Relaxed crystal structures

CuTe (Pmmn), relaxed in LDA:
{"group": "Pmmn", "origin": 2, "cell": {"a": 3.179, "b": 3.886, "c": 6.856}, "sites": [["Cu", "2b", 0.25, 0.75, 0.4651], ["Te", "2a", 0.25, 0.25, 0.223]]}

PtTe (R-3m), relaxed in r2SCAN+rVV10:
{"group": "R-3m", "cell": {"a": 3.929, "c": 21.781}, "sites": [["Pt", "6c", 0, 0, 0.2992], ["Te", "6c", 0, 0, 0.0925]]}

NiTe (P4/nmm), relaxed in r2SCAN+rVV10:
{"group": "P4/nmm", "origin": 2, "cell": {"a": 3.705, "c": 6.048}, "sites": [["Ni", "2a", 0.75, 0.25, 0], ["Te", "2c", 0.25, 0.25, 0.2788]]}

CuTe (R-3m), relaxed in r2SCAN+rVV10:
{"group": "R-3m", "cell": {"a": 3.92, "c": 20.917}, "sites": [["Cu", "6c", 0, 0, 0.1344], ["Te", "6c", 0, 0, 0.2573]]}

IrTe (R-3m), relaxed in r2SCAN:
{"group": "R-3m", "cell": {"a": 3.989, "c": 20.071}, "sites": [["Ir", "6c", 0, 0, 0.3597], ["Te", "6c", 0, 0, 0.0953]]}

PdTe (R-3m), relaxed in r2SCAN+rVV10:
{"group": "R-3m", "cell": {"a": 4.005, "c": 19.558}, "sites": [["Pd", "6c", 0, 0, 0.3686], ["Te", "6c", 0, 0, 0.0974]]}
